Relaxed structures: Al0.25Ga0.75N/GaN on Al0.25Ga0.75N(0001)

Each layer is strained to the substrate's lattice, and an alloy is one quasirandom cell.

A superlattice of the two layers (Al6Ga42N48), relaxed in r2SCAN:
96
Lattice="6.324 0 0 -3.162 5.4767 0 0 0 30.9933" pbc="T T T"
N 3.162 3.653 0.642
N 1.543 0.931 0.666
N 4.781 0.931 0.662
N -0.001 3.608 0.657
Al -0.002 1.827 1.286
Ga 3.163 1.824 1.276
Ga -1.578 4.561 1.289
Ga 1.577 4.563 1.285
N 3.164 1.827 3.216
N -0.003 1.865 3.187
N -1.55 4.542 3.244
N 1.547 4.545 3.235
Ga 1.576 0.917 3.846
Al 0.002 3.646 3.841
Ga 4.746 0.914 3.856
Ga 3.158 3.651 3.866
N 0.037 3.669 5.734
N 1.616 0.935 5.792
N 4.71 0.894 5.813
N 3.128 3.631 5.822
Ga 0 1.832 6.401
Al 3.165 1.825 6.407
Ga -1.572 4.561 6.399
Al 1.576 4.562 6.395
N 0 1.828 8.341
N 3.163 1.823 8.299
N -1.576 4.565 8.346
N 1.576 4.565 8.289
Ga 1.584 0.918 8.979
Ga 4.741 0.909 8.971
Ga 0.007 3.653 8.981
Ga 3.155 3.65 8.959
N 1.546 0.934 10.935
N 4.779 0.931 10.93
N 0.003 3.613 10.929
N 3.16 3.654 10.908
Ga 3.163 1.826 11.549
Al 0 1.829 11.55
Ga -1.578 4.563 11.554
Ga 1.578 4.564 11.56
N 0 1.868 13.45
N 3.163 1.827 13.491
N -1.547 4.545 13.508
N 1.547 4.546 13.511
Ga 1.573 0.917 14.118
Ga 4.751 0.918 14.12
Al 0 3.645 14.111
Ga 3.163 3.654 14.13
N 0 3.648 16.008
N 1.578 0.915 16.067
N 4.746 0.915 16.068
N 3.162 3.651 16.075
Ga 0 1.834 16.707
Ga 3.162 1.825 16.711
Ga -1.573 4.561 16.7
Ga 1.573 4.56 16.7
N 0 1.829 18.657
N 3.162 1.825 18.66
N -1.578 4.563 18.652
N 1.577 4.563 18.652
Ga 1.58 0.912 19.301
Ga 4.743 0.912 19.301
Ga 0 3.652 19.307
Ga 3.162 3.652 19.298
N 1.58 0.912 21.252
N 4.743 0.912 21.252
N 0 3.651 21.256
N 3.162 3.652 21.25
Ga 0 1.825 21.899
Ga 3.162 1.826 21.897
Ga -1.582 4.564 21.899
Ga 1.582 4.564 21.899
N 3.162 1.826 23.849
N 0 1.825 23.85
N -1.582 4.563 23.85
N 1.581 4.563 23.85
Ga 1.581 0.912 24.496
Ga 4.742 0.912 24.496
Ga 0 3.651 24.496
Ga 3.162 3.65 24.499
N 1.582 0.912 26.448
N 4.741 0.912 26.448
N 0 3.651 26.448
N 3.162 3.65 26.453
Ga 0 1.825 27.091
Ga 3.161 1.823 27.1
Ga -1.58 4.564 27.098
Ga 1.579 4.564 27.098
N 0 1.824 29.04
N 3.161 1.822 29.054
N -1.579 4.565 29.05
N 1.578 4.564 29.05
Ga 1.576 0.913 29.7
Ga 4.747 0.913 29.699
Ga -0.001 3.646 29.696
Ga 3.162 3.652 29.69

A superlattice of the two layers (Al7Ga41N48), relaxed in r2SCAN:
96
Lattice="6.324 0 0 -3.162 5.4767 0 0 0 30.9933" pbc="T T T"
N 3.163 1.826 0.639
N -0.004 1.864 0.667
N -1.55 4.541 0.668
N 1.546 4.543 0.658
Ga 1.582 0.912 1.283
Ga 4.739 0.909 1.291
Ga 3.157 3.65 1.292
Al 0.001 3.652 1.281
N 1.617 0.933 3.23
N 4.707 0.893 3.249
N 0.036 3.673 3.173
N 3.127 3.63 3.253
Ga 0 1.832 3.832
Al 3.164 1.825 3.844
Ga -1.574 4.561 3.838
Al 1.575 4.562 3.832
N 3.162 1.823 5.736
N 1.576 4.564 5.726
N 0 1.828 5.774
N -1.577 4.564 5.785
Ga 1.582 0.917 6.418
Ga 4.741 0.909 6.405
Ga 3.155 3.65 6.396
Ga 0.006 3.651 6.419
N 3.16 3.653 8.345
N 1.545 0.933 8.376
N 4.779 0.931 8.366
N 0.002 3.611 8.37
Al -0.002 1.828 8.993
Ga 3.164 1.825 8.985
Ga -1.579 4.562 8.996
Ga 1.579 4.564 8.997
N 3.164 1.827 10.927
N -0.003 1.866 10.896
N 1.548 4.546 10.948
N -1.549 4.543 10.954
Ga 1.575 0.918 11.558
Ga 4.747 0.915 11.568
Al 0.002 3.646 11.554
Ga 3.159 3.652 11.576
N 0.038 3.669 13.449
N 1.615 0.936 13.507
N 4.711 0.895 13.527
N 3.129 3.632 13.533
Ga 0.001 1.834 14.122
Al 3.165 1.827 14.118
Ga -1.572 4.561 14.115
Al 1.577 4.562 14.107
N 3.164 1.826 16.01
N 1.579 4.564 16.003
N 0.002 1.83 16.066
N -1.576 4.564 16.062
Ga 1.59 0.917 16.694
Ga 4.738 0.909 16.683
Ga 3.156 3.649 16.68
Ga 0.009 3.657 16.701
N 1.584 0.915 18.646
N 4.742 0.911 18.639
N 3.16 3.651 18.638
N 0.004 3.654 18.651
Ga 0 1.825 19.289
Ga 3.164 1.827 19.293
Ga -1.582 4.564 19.289
Ga 1.584 4.565 19.296
N 0 1.825 21.244
N 3.163 1.826 21.246
N -1.582 4.564 21.244
N 1.582 4.564 21.248
Ga 1.581 0.913 21.891
Ga 4.743 0.913 21.894
Ga 0 3.651 21.891
Ga 3.163 3.651 21.894
N 1.581 0.913 23.845
N 4.742 0.913 23.847
N -0.001 3.651 23.845
N 3.162 3.65 23.847
Ga 0 1.825 24.493
Ga 3.161 1.825 24.496
Ga -1.581 4.564 24.493
Ga 1.581 4.564 24.493
N 0 1.824 26.446
N -1.582 4.564 26.446
N 1.58 4.563 26.446
N 3.161 1.825 26.451
Ga 1.578 0.911 27.099
Ga 4.744 0.911 27.096
Ga -0.001 3.65 27.093
Ga 3.161 3.652 27.095
N 4.744 0.911 29.049
N -0.002 3.65 29.043
N 3.161 3.653 29.049
N 1.577 0.91 29.054
Ga -0.003 1.828 29.702
Ga 3.162 1.825 29.688
Ga -1.58 4.56 29.701
Ga 1.578 4.562 29.696
